Relaxed structures from a DFT study of CC(O)O adsorbed on Mo(321)

They can include metastable forms and reference structures, such as a clean host or a free molecule. Learned potentials proposed many of the starting structures, and made any amorphous part.

A slab (C2Mo66O2), relaxed in rev-vdW-DF2 with the first 30 atoms held:
70
Lattice="9.9571 0 0 -1.9914 11.1768 0 0 0 25" pbc="T T F"
Mo 0 0 6
Mo 7.966 1.863 6
Mo 5.974 3.726 6
Mo 3.983 5.588 6
Mo 1.991 7.451 6
Mo 0 9.314 6
Mo 2.987 0.532 6.841
Mo 0.996 2.395 6.841
Mo 8.961 4.258 6.841
Mo 6.97 6.121 6.841
Mo 4.978 7.983 6.841
Mo 2.987 9.846 6.841
Mo 5.974 1.065 7.683
Mo 3.983 2.927 7.683
Mo 1.991 4.79 7.683
Mo 0 6.653 7.683
Mo 7.966 8.516 7.683
Mo 5.974 10.379 7.683
Mo 8.961 1.597 8.525
Mo 6.97 3.46 8.525
Mo 4.978 5.322 8.525
Mo 2.987 7.185 8.525
Mo 0.996 9.048 8.525
Mo -0.996 10.911 8.525
Mo 3.983 0.266 9.366
Mo 1.991 2.129 9.366
Mo 0 3.992 9.366
Mo 7.966 5.854 9.366
Mo 5.974 7.717 9.366
Mo 3.983 9.58 9.366
Mo 6.996 0.778 10.215
Mo 4.996 2.656 10.218
Mo 2.988 4.523 10.175
Mo 1.01 6.386 10.219
Mo -0.978 8.252 10.216
Mo 6.99 10.104 10.221
Mo 0.043 1.305 11.072
Mo 8.008 3.174 11.062
Mo 6.012 5.05 11.073
Mo 4.017 6.89 11.085
Mo 2.031 8.76 11.063
Mo 0.041 10.623 11.08
Mo 3.02 1.86 11.923
Mo 1.01 3.725 11.86
Mo -0.942 5.592 11.877
Mo 7.003 7.419 11.925
Mo 5.012 9.26 11.919
Mo 3.022 11.148 11.919
Mo 3.985 4.258 12.678
Mo 1.997 6.11 12.74
Mo 8.004 0.497 12.79
Mo 6.043 2.327 12.763
Mo 0.008 7.996 12.787
Mo 7.989 9.831 12.768
Mo 1.014 1.116 13.495
Mo 8.987 2.95 13.463
Mo 6.951 4.784 13.502
Mo 2.947 8.513 13.488
Mo 0.963 10.41 13.487
Mo 4.865 6.7 13.74
Mo -0.009 5.285 14.213
Mo 7.948 7.142 14.224
Mo 5.952 8.983 14.231
Mo 3.922 10.889 14.233
Mo 4.058 1.692 14.28
Mo 1.905 3.507 14.317
C 5.339 3.627 14.321
C 4.367 4.266 15.151
O 4.4 5.535 15.461
O 3.441 3.427 15.733

A slab (C2Mo66O2), relaxed in rev-vdW-DF2 with the first 30 atoms held:
70
Lattice="9.9571 0 0 -1.9914 11.1768 0 0 0 25" pbc="T T F"
Mo 0 0 6
Mo 7.966 1.863 6
Mo 5.974 3.726 6
Mo 3.983 5.588 6
Mo 1.991 7.451 6
Mo 0 9.314 6
Mo 2.987 0.532 6.841
Mo 0.996 2.395 6.841
Mo 8.961 4.258 6.841
Mo 6.97 6.121 6.841
Mo 4.978 7.983 6.841
Mo 2.987 9.846 6.841
Mo 5.974 1.065 7.683
Mo 3.983 2.927 7.683
Mo 1.991 4.79 7.683
Mo 0 6.653 7.683
Mo 7.966 8.516 7.683
Mo 5.974 10.379 7.683
Mo 8.961 1.597 8.525
Mo 6.97 3.46 8.525
Mo 4.978 5.322 8.525
Mo 2.987 7.185 8.525
Mo 0.996 9.048 8.525
Mo -0.996 10.911 8.525
Mo 3.983 0.266 9.366
Mo 1.991 2.129 9.366
Mo 0 3.992 9.366
Mo 7.966 5.854 9.366
Mo 5.974 7.717 9.366
Mo 3.983 9.58 9.366
Mo 6.987 0.792 10.221
Mo 4.996 2.656 10.233
Mo 3.004 4.514 10.232
Mo 0.994 6.381 10.171
Mo -0.98 8.248 10.217
Mo 6.99 10.12 10.208
Mo 0.038 1.308 11.075
Mo 8.002 3.172 11.074
Mo 6.003 5.039 11.086
Mo 4.032 6.896 11.055
Mo 2.033 8.748 11.074
Mo 0.041 10.62 11.073
Mo 3.027 1.831 11.906
Mo 1.017 3.701 11.916
Mo -0.984 5.583 11.87
Mo 7.044 7.458 11.871
Mo 5.016 9.282 11.919
Mo 3.021 11.141 11.92
Mo 1.955 6.12 12.694
Mo 7.986 0.518 12.761
Mo 5.979 2.387 12.789
Mo 0.029 7.959 12.757
Mo 7.983 9.834 12.773
Mo 3.98 4.255 12.852
Mo 0.967 1.088 13.497
Mo 8.951 2.968 13.484
Mo 6.973 4.823 13.477
Mo 4.991 6.677 13.537
Mo 2.976 8.489 13.535
Mo 0.976 10.386 13.482
Mo 3.94 1.559 14.248
Mo 7.975 7.15 14.213
Mo 5.958 9.032 14.231
Mo 3.966 10.867 14.22
Mo 2.006 3.41 14.263
Mo -0.045 5.313 14.316
C 3.205 6.099 14.399
O 1.524 4.921 15.679
C 2.557 5.935 15.709
O 2.736 6.558 16.724

A slab (C2Mo66O2), relaxed in rev-vdW-DF2 with the first 30 atoms held:
70
Lattice="9.9571 0 0 -1.9914 11.1768 0 0 0 25" pbc="T T F"
Mo 0 0 6
Mo 7.966 1.863 6
Mo 5.974 3.726 6
Mo 3.983 5.588 6
Mo 1.991 7.451 6
Mo 0 9.314 6
Mo 2.987 0.532 6.841
Mo 0.996 2.395 6.841
Mo 8.961 4.258 6.841
Mo 6.97 6.121 6.841
Mo 4.978 7.983 6.841
Mo 2.987 9.846 6.841
Mo 5.974 1.065 7.683
Mo 3.983 2.927 7.683
Mo 1.991 4.79 7.683
Mo 0 6.653 7.683
Mo 7.966 8.516 7.683
Mo 5.974 10.379 7.683
Mo 8.961 1.597 8.525
Mo 6.97 3.46 8.525
Mo 4.978 5.322 8.525
Mo 2.987 7.185 8.525
Mo 0.996 9.048 8.525
Mo -0.996 10.911 8.525
Mo 3.983 0.266 9.366
Mo 1.991 2.129 9.366
Mo 0 3.992 9.366
Mo 7.966 5.854 9.366
Mo 5.974 7.717 9.366
Mo 3.983 9.58 9.366
Mo 6.991 0.795 10.213
Mo 5.003 2.653 10.208
Mo 2.993 4.521 10.214
Mo 1.009 6.373 10.195
Mo -0.979 8.253 10.217
Mo 6.995 10.115 10.215
Mo 0.046 1.309 11.08
Mo 8.014 3.175 11.079
Mo 6.014 5.042 11.071
Mo 4.022 6.894 11.083
Mo 2.032 8.747 11.072
Mo 0.044 10.62 11.064
Mo -0.975 5.59 11.849
Mo 3.015 1.831 11.898
Mo 1.005 3.711 11.925
Mo 7.023 7.444 11.871
Mo 5.016 9.277 11.92
Mo 3.033 11.158 11.901
Mo 4.025 4.189 12.725
Mo 0.028 7.976 12.727
Mo 8.004 0.527 12.757
Mo 6.015 2.386 12.771
Mo 1.992 6.106 12.762
Mo 7.983 9.847 12.776
Mo 0.978 1.072 13.497
Mo 8.977 2.972 13.492
Mo 6.979 4.815 13.479
Mo 0.985 10.381 13.481
Mo 4.912 6.635 13.573
Mo 2.954 8.562 13.575
Mo 3.982 1.55 14.221
Mo 7.936 7.16 14.183
Mo 5.946 9.04 14.212
Mo 3.995 10.925 14.229
Mo 2.107 3.434 14.286
Mo -0.047 5.467 14.351
C 3.055 6.672 14.579
C 2.257 5.792 15.397
O 2.69 4.598 15.815
O 1.045 6.13 15.874

A slab (C2Mo66O2), relaxed in rev-vdW-DF2 with the first 30 atoms held:
70
Lattice="9.9571 0 0 -1.9914 11.1768 0 0 0 25" pbc="T T F"
Mo 0 0 6
Mo 7.966 1.863 6
Mo 5.974 3.726 6
Mo 3.983 5.588 6
Mo 1.991 7.451 6
Mo 0 9.314 6
Mo 2.987 0.532 6.841
Mo 0.996 2.395 6.841
Mo 8.961 4.258 6.841
Mo 6.97 6.121 6.841
Mo 4.978 7.983 6.841
Mo 2.987 9.846 6.841
Mo 5.974 1.065 7.683
Mo 3.983 2.927 7.683
Mo 1.991 4.79 7.683
Mo 0 6.653 7.683
Mo 7.966 8.516 7.683
Mo 5.974 10.379 7.683
Mo 8.961 1.597 8.525
Mo 6.97 3.46 8.525
Mo 4.978 5.322 8.525
Mo 2.987 7.185 8.525
Mo 0.996 9.048 8.525
Mo -0.996 10.911 8.525
Mo 3.983 0.266 9.366
Mo 1.991 2.129 9.366
Mo 0 3.992 9.366
Mo 7.966 5.854 9.366
Mo 5.974 7.717 9.366
Mo 3.983 9.58 9.366
Mo 6.988 0.794 10.233
Mo 4.996 2.652 10.232
Mo 2.986 4.518 10.171
Mo 1.012 6.385 10.217
Mo -0.976 8.257 10.209
Mo 6.987 10.106 10.221
Mo 0.036 1.31 11.074
Mo 7.995 3.177 11.086
Mo 6.023 5.033 11.055
Mo 4.025 6.885 11.074
Mo 2.032 8.757 11.073
Mo 0.038 10.622 11.075
Mo 3.008 1.839 11.916
Mo 1.007 3.72 11.87
Mo -0.922 5.595 11.872
Mo 7.007 7.419 11.919
Mo 5.012 9.278 11.92
Mo 3.027 11.145 11.906
Mo 3.947 4.257 12.695
Mo 7.971 0.524 12.789
Mo 2.02 6.096 12.757
Mo 0.018 7.971 12.773
Mo 7.986 9.832 12.761
Mo 5.971 2.392 12.852
Mo 0.985 1.105 13.484
Mo 8.964 2.961 13.477
Mo 6.982 4.814 13.537
Mo 4.968 6.627 13.535
Mo 2.967 8.523 13.482
Mo 0.967 10.402 13.497
Mo 0.009 5.287 14.213
Mo 7.949 7.169 14.23
Mo 5.957 9.004 14.22
Mo 3.941 10.873 14.248
Mo 3.998 1.547 14.264
Mo 1.946 3.45 14.316
C 5.196 4.237 14.399
O 3.515 3.059 15.679
C 4.546 4.075 15.709
O 4.72 4.702 16.722

A slab (C2Mo66O2), relaxed in rev-vdW-DF2 with the first 30 atoms held:
70
Lattice="9.9571 0 0 -1.9914 11.1768 0 0 0 25" pbc="T T F"
Mo 0 0 6
Mo 7.966 1.863 6
Mo 5.974 3.726 6
Mo 3.983 5.588 6
Mo 1.991 7.451 6
Mo 0 9.314 6
Mo 2.987 0.532 6.841
Mo 0.996 2.395 6.841
Mo 8.961 4.258 6.841
Mo 6.97 6.121 6.841
Mo 4.978 7.983 6.841
Mo 2.987 9.846 6.841
Mo 5.974 1.065 7.683
Mo 3.983 2.927 7.683
Mo 1.991 4.79 7.683
Mo 0 6.653 7.683
Mo 7.966 8.516 7.683
Mo 5.974 10.379 7.683
Mo 8.961 1.597 8.525
Mo 6.97 3.46 8.525
Mo 4.978 5.322 8.525
Mo 2.987 7.185 8.525
Mo 0.996 9.048 8.525
Mo -0.996 10.911 8.525
Mo 3.983 0.266 9.366
Mo 1.991 2.129 9.366
Mo 0 3.992 9.366
Mo 7.966 5.854 9.366
Mo 5.974 7.717 9.366
Mo 3.983 9.58 9.366
Mo 6.99 0.79 10.221
Mo 5.005 2.641 10.215
Mo 3.005 4.519 10.217
Mo 0.997 6.386 10.176
Mo -0.981 8.249 10.219
Mo 6.988 10.115 10.215
Mo 0.041 1.308 11.08
Mo 8.008 3.168 11.072
Mo 6.017 5.037 11.062
Mo 4.02 6.913 11.073
Mo 2.026 8.753 11.085
Mo 0.04 10.623 11.063
Mo 3.022 1.834 11.919
Mo 1.029 3.723 11.923
Mo -0.981 5.588 11.861
Mo 7.024 7.454 11.878
Mo 5.011 9.282 11.925
Mo 3.02 11.122 11.919
Mo 1.995 6.121 12.678
Mo 0.006 7.973 12.741
Mo 7.989 0.517 12.768
Mo 6.012 2.36 12.79
Mo 4.051 4.19 12.763
Mo 7.974 9.858 12.786
Mo 0.962 1.097 13.488
Mo 8.979 2.978 13.496
Mo 6.995 4.813 13.463
Mo 4.96 6.648 13.502
Mo 0.956 10.376 13.488
Mo 2.874 8.562 13.742
Mo 3.922 1.574 14.233
Mo 7.955 7.146 14.213
Mo 5.957 9.005 14.223
Mo 3.961 10.846 14.231
Mo 2.066 3.557 14.281
Mo -0.088 5.367 14.316
C 3.347 5.489 14.322
C 2.377 6.129 15.154
O 2.411 7.398 15.465
O 1.45 5.29 15.733
